Relaxed surfaces of MgCdSn2As4 (I-4)

Miller indices refer to the conventional cell with roughly a = 6.2 Å, c = 12.1 Å. A slab's termination, or an adsorbate's site, needn't be the most stable one. Unless it was free, the lattice is the bulk crystal's, which may come from another functional.

A (110) slab (12 As, 3 Cd, 3 Mg and 6 Sn atoms), relaxed in r2SCAN+rVV10 with the first 8 atoms held:
24
Lattice="7.3498 0 0 -2.2978 6.9814 0 0 0 25.1786" pbc="T T F"
Mg 0 0 11.521
As 2.452 0.88 11.543
Sn 2.526 3.491 11.521
As 4.983 4.377 11.499
Sn 3.675 0 13.675
As 6.145 0.844 13.671
Cd -1.149 3.491 13.675
As 1.348 4.371 13.68
As 2.597 0.744 6.798
As 5.18 4.292 7.093
Mg 2.814 3.202 7.618
Sn -1.867 6.815 7.667
Cd 3.517 0.044 9.224
As 6.084 0.832 9.359
Sn 6.199 3.456 9.351
As 1.308 4.355 9.379
As 2.442 0.908 15.789
Sn 5.047 6.965 15.845
As 4.89 4.347 15.852
Mg 2.397 3.52 15.961
Sn -0.765 3.318 17.497
Cd 1.67 6.634 17.511
As 6.308 0.797 18.106
As 1.427 4.175 18.339

A (100) slab (16 As, 4 Cd, 4 Mg and 8 Sn atoms), relaxed in r2SCAN+rVV10:
32
Lattice="6.0936 0 0 0 11.9087 0 0 0 26.5419" pbc="T T F"
As 1.943 3.547 7.149
As 3.745 1.872 7.262
Sn 5.996 2.757 8.75
Sn 2.539 11.818 8.733
Mg 2.665 5.361 8.876
Cd 0.567 9.734 9.12
As 1.609 7.466 10.101
As 4.728 4.6 10.155
As 4.455 10.651 10.193
As 1.347 1.438 10.484
Cd 3.055 3.089 11.601
Sn 3.146 8.957 11.686
Sn 0.074 6.061 11.754
Mg 5.952 11.89 11.938
As 4.661 7.547 13.239
As 4.48 1.593 13.303
As 1.497 4.461 13.288
As 1.55 10.415 13.254
Mg 3.188 5.936 14.604
Sn 2.973 0.107 14.788
Sn 5.994 3.003 14.856
Cd 6.086 9.044 14.941
As 1.7 7.392 16.058
As 4.686 4.697 16.349
As 1.438 1.511 16.441
As 4.413 10.554 16.387
Cd 2.48 3.779 17.421
Mg 0.382 11.316 17.666
Sn 0.508 5.864 17.809
Sn 3.144 8.712 17.792
As 5.395 7.826 19.28
As 1.104 9.502 19.393

A (101) slab (24 As, 6 Cd, 6 Mg and 12 Sn atoms), relaxed in r2SCAN+rVV10 with the first 22 atoms held:
48
Lattice="7.3498 0 0 -2.2978 11.0907 0 0 0 30.6539" pbc="T T F"
As 2.372 0.58 11.928
As 4.898 6.125 11.928
Cd 1.149 2.825 12.615
Cd 3.675 8.37 12.615
As 6.002 2.267 13.296
As 1.178 7.813 13.296
Sn 4.824 4.499 13.971
Sn 0 10.044 13.971
As 2.367 3.958 14.674
As 4.893 9.503 14.674
Sn 5.973 0.627 15.327
Sn 1.149 6.173 15.327
As 3.502 0.099 15.986
As 6.028 5.645 15.986
Mg 2.298 2.301 16.683
Mg 4.824 7.847 16.683
As -0.154 1.73 17.353
As 2.372 7.276 17.353
Cd 5.973 3.975 18.039
Cd 1.149 9.521 18.039
As 3.476 3.418 18.72
As -1.348 8.963 18.72
As 0.946 0.902 7.739
Sn 0.177 3.535 8.067
Cd 3.248 1.779 8.194
As 4.905 7.033 8.158
Sn 2.667 8.242 8.935
As -0.472 8.095 9.132
As 5.195 2.917 9.326
Sn 3.797 5.077 9.854
Sn -1.302 10.517 9.919
As 1.303 4.409 10.417
As 3.553 10.076 10.556
Mg 0.025 6.558 11.234
Mg 4.787 1.223 11.266
Sn 7.035 0.097 19.39
Sn 2.383 5.631 19.353
As -0.066 5.127 20.051
As 2.313 10.679 20.302
Sn -1.274 7.314 20.761
Sn 3.419 2.117 20.949
As 0.812 1.469 21.415
As 3.7 6.369 21.535
Mg 2.042 8.511 21.802
Mg 6.489 3.517 21.864
Cd -0.909 10.354 22.497
As 4.05 4.116 22.668
As -0.189 8.031 23.036

A (101) slab (24 As, 6 Cd, 6 Mg and 12 Sn atoms), relaxed in r2SCAN+rVV10 with the first 22 atoms held:
48
Lattice="7.3498 0 0 -2.2978 11.0907 0 0 0 30.6539" pbc="T T F"
As 2.372 0.58 11.928
As 4.898 6.125 11.928
Cd 1.149 2.825 12.615
Cd 3.675 8.37 12.615
As 6.002 2.267 13.296
As 1.178 7.813 13.296
Sn 4.824 4.499 13.971
Sn 0 10.044 13.971
As 2.367 3.958 14.674
As 4.893 9.503 14.674
Sn 5.973 0.627 15.327
Sn 1.149 6.173 15.327
As 3.502 0.099 15.986
As 6.028 5.645 15.986
Mg 2.298 2.301 16.683
Mg 4.824 7.847 16.683
As -0.154 1.73 17.353
As 2.372 7.276 17.353
Cd 5.973 3.975 18.039
Cd 1.149 9.521 18.039
As 3.476 3.418 18.72
As -1.348 8.963 18.72
As 0.951 0.901 7.746
Sn 0.178 3.535 8.074
Cd 3.251 1.779 8.197
As 4.775 7.025 8.161
Sn 2.593 8.302 8.978
As -0.523 8.065 9.082
As 5.191 2.926 9.331
Sn 3.778 5.075 9.859
Sn -1.285 10.494 9.914
As 1.289 4.413 10.429
As 3.571 10.102 10.579
Mg 0.018 6.578 11.212
Mg 4.784 1.234 11.267
Sn 7.04 0.101 19.39
Sn 2.389 5.632 19.353
As -0.061 5.125 20.049
As 2.312 10.691 20.294
Sn -1.267 7.312 20.759
Sn 3.418 2.117 20.95
As 0.812 1.469 21.422
As 3.709 6.367 21.54
Mg 2.052 8.52 21.799
Mg 6.498 3.524 21.869
Cd -0.901 10.351 22.499
As 4.058 4.125 22.678
As -0.176 8.027 23.032

A (121) slab (16 As, 4 Cd, 4 Mg and 8 Sn atoms), relaxed in r2SCAN+rVV10 with the first 12 atoms held:
32
Lattice="7.3498 0 0 0.2282 11.3239 0 0 0 24.667" pbc="T T F"
Cd 6.201 5.687 10.511
As 3.704 4.872 10.841
Mg 5.052 9.735 11.175
As 2.6 8.913 11.489
Sn 3.675 2.459 11.839
As 1.204 1.68 12.164
Sn 2.526 6.507 12.503
As 7.419 5.696 12.861
Cd 1.377 10.555 13.167
As 6.23 9.739 13.498
Mg 7.35 3.279 13.831
As 4.898 2.457 14.145
Sn 5.204 7.02 7.344
As 2.586 7.315 7.401
As 1.109 11.253 7.981
Cd 3.224 0.521 8.639
As 7.099 4.077 8.558
Mg 2.016 5.215 8.812
Sn 1.364 8.832 9.142
As 6.197 8.188 9.488
Sn 0.109 1.824 9.727
As 5.057 0.855 10.325
Sn 6.207 7.405 14.603
As 3.686 6.452 14.891
Sn 4.943 0.023 15.148
Cd 3.094 3.868 15.401
As 2.768 10.487 15.504
Mg 2.073 8.104 16.107
As 0.787 3.321 16.436
Sn 0.904 0.815 16.5
As 6.996 8.177 17.065
As 6.506 10.585 17.36

A (001) slab (24 As, 6 Cd, 6 Mg and 12 Sn atoms), relaxed in r2SCAN+rVV10 with the first 28 atoms held:
48
Lattice="6.0936 0 0 0 12.1871 0 0 0 32.243" pbc="T T F"
Sn 0 0 11.674
Mg 3.047 3.047 11.674
Sn 0 6.094 11.674
Mg 3.047 9.14 11.674
As 1.542 1.511 13.144
As 4.551 4.583 13.144
As 1.542 7.604 13.144
As 4.551 10.676 13.144
Sn 3.047 0 14.651
Cd 0 3.047 14.651
Sn 3.047 6.094 14.651
Cd 0 9.14 14.651
As 4.558 1.505 16.157
As 1.536 4.589 16.157
As 4.558 7.598 16.157
As 1.536 10.683 16.157
Mg 0 0 17.628
Sn 3.047 3.047 17.628
Mg 0 6.094 17.628
Sn 3.047 9.14 17.628
As 1.505 1.536 19.099
As 4.589 4.558 19.099
As 1.505 7.63 19.099
As 4.589 10.651 19.099
Cd 3.047 0 20.605
Sn 0 3.047 20.605
Cd 3.047 6.094 20.605
Sn 0 9.14 20.605
As 2.142 2.236 7.063
As 4.013 3.881 7.062
Sn 0.039 3.069 8.555
Sn 0.756 8.452 8.838
Cd 2.725 0.479 8.901
Cd 3.491 5.67 8.883
As 4.646 7.685 10.136
As 1.471 10.655 10.082
As 4.711 1.586 10.218
As 1.457 4.59 10.192
As 4.621 1.584 22.109
As 1.37 10.703 22.099
As 1.419 4.617 22.179
As 4.587 7.693 22.226
Sn 5.212 5.385 23.293
Mg 2.653 2.635 23.411
Mg 3.319 9.679 23.404
Sn 6.046 0.046 23.735
As 2.073 0.853 25.204
As 3.94 11.421 25.216

A (102) slab (20 As, 5 Cd, 5 Mg and 10 Sn atoms), relaxed in r2SCAN+rVV10 with the first 8 atoms held:
40
Lattice="6.0936 0 0 0 17.0395 0 0 0 22.945" pbc="T T F"
As 1.505 14.808 11.449
As 1.511 2.031 11.496
Sn 0 4.161 11.47
As 1.542 6.27 11.466
Cd 0 8.421 11.47
As 1.536 10.577 11.47
Mg 0 12.681 11.47
Sn 0 16.941 11.47
As 1.705 2.161 6.819
As 1.86 14.916 6.941
As 1.56 6.349 6.999
As 1.668 10.536 7.08
Cd 0.438 12.859 7.629
Mg 0.473 17.006 7.575
Sn 0.419 4.112 7.687
Sn 0.34 8.452 7.825
Cd 2.919 2.009 9.227
Sn 2.997 14.883 9.236
Mg 2.99 6.254 9.273
Sn 3.045 10.667 9.314
As 4.589 16.973 9.305
As 4.545 4.166 9.352
As 4.428 8.433 9.391
As 4.563 12.763 9.371
As 4.497 12.658 13.544
As 4.551 4.116 13.601
As 4.573 8.339 13.629
Sn 3.062 10.447 13.61
As 4.53 16.951 13.591
Mg 2.952 2.041 13.721
Sn 2.986 6.229 13.704
Cd 2.958 14.821 13.679
Sn 0.355 12.635 15.188
Cd 0.497 4.108 15.304
Mg 0.435 8.277 15.339
Sn 0.415 16.951 15.251
As 1.708 10.552 15.858
As 1.851 6.236 15.998
As 1.558 14.742 16.032
As 1.713 1.874 16.068

A (103) slab (32 As, 8 Cd, 8 Mg and 16 Sn atoms), relaxed in r2SCAN+rVV10 with the first 22 atoms held:
64
Lattice="11.3262 0 0 3.2784 11.7379 0 0 0 27.6843" pbc="T T F"
As 7.838 5.7 11.755
As 9.477 11.569 11.755
Cd 8.645 0.749 12.179
Cd 10.284 6.618 12.179
As 11.908 4.57 12.6
As 13.547 10.439 12.6
Mg 2.982 5.494 13.011
Mg 4.621 11.363 13.011
As 4.59 3.483 13.405
As 6.229 9.352 13.405
Sn 7.006 4.37 13.842
Sn 8.645 10.239 13.842
As 8.606 2.355 14.283
As 10.245 8.224 14.283
Sn 11.03 3.246 14.674
Sn 12.669 9.115 14.674
As 1.281 1.204 15.081
As 2.921 7.073 15.081
Cd 3.728 2.122 15.505
Cd 5.367 7.991 15.505
As 5.351 0.074 15.926
As 6.99 5.943 15.926
As 10.367 11.256 7.431
Sn 4.873 0.855 7.86
As 8.163 6.569 7.911
As 12.297 4.33 8.224
As 3.036 10.132 8.227
Sn 9.268 0.259 8.567
Sn 10.638 6.326 8.702
Cd 5.535 10.923 8.847
As 5.322 3.145 9.144
As 7.369 8.643 9.068
Cd 3.341 4.94 9.178
Mg 7.632 4.391 9.528
Mg 9.519 10.019 9.65
As 9.337 2.325 10.075
As 11.259 8.217 10.275
Sn 11.855 3.008 10.49
Sn 13.761 8.899 10.501
As 2.183 0.954 10.875
As 3.931 6.822 10.92
Sn 6.369 7.768 11.334
Sn 4.617 1.892 11.374
Mg 7.676 1.162 16.411
Mg 9.342 6.919 16.437
As 11.036 4.911 16.721
As 12.593 10.836 16.664
Sn 2.157 5.782 17.264
Sn 3.712 11.732 17.254
As 5.223 9.653 17.518
As 3.808 3.782 17.613
Sn 7.7 10.31 17.995
Sn 6.239 4.753 18.114
Cd 10.36 3.059 18.466
Cd 12.552 9.089 18.549
As 7.741 2.638 18.605
As 8.776 8.01 18.756
Mg 2.834 1.943 19.175
Mg 4.618 7.815 19.233
As 0.386 1.153 19.536
As 2.139 6.978 19.582
Sn 7.075 0.313 19.657
As 6.959 6.722 19.783
As 4.513 0.182 20.048

A (211) slab (16 As, 4 Cd, 4 Mg and 8 Sn atoms), relaxed in r2SCAN+rVV10 with the first 12 atoms held:
32
Lattice="7.3498 0 0 -0.2282 11.3239 0 0 0 24.6586" pbc="T T F"
As 3.645 3.236 10.488
Cd 1.149 4.048 10.827
As 2.224 10.519 11.136
Mg 0 0 11.492
As 1.093 6.494 11.839
Sn 5.973 7.276 12.156
As 7.281 2.4 12.503
Sn 4.824 3.228 12.82
As 5.943 9.692 13.145
Cd 3.447 10.504 13.484
As 4.75 5.651 13.793
Mg 2.298 6.456 14.148
As 2.224 0.046 7.287
As 1.514 8.947 7.574
Sn 0.241 1.603 8.139
As 0.36 4.104 8.171
Cd 6.459 8.825 8.584
Mg 5.409 4.644 9.217
As 5.76 11.278 9.213
Sn 3.567 0.797 9.505
As 4.803 7.177 9.766
Sn 2.299 8.176 10.057
As 3.483 1.665 14.408
Sn 1.041 2.581 14.914
As 2.292 8.891 15.184
Sn 7.136 9.611 15.515
Cd 6.476 6.001 15.84
Mg 5.231 1.2 16.126
As 1.412 4.852 16.062
As 0.269 0.701 16.647
As 5.928 8.131 17.308
Sn 3.302 7.836 17.374
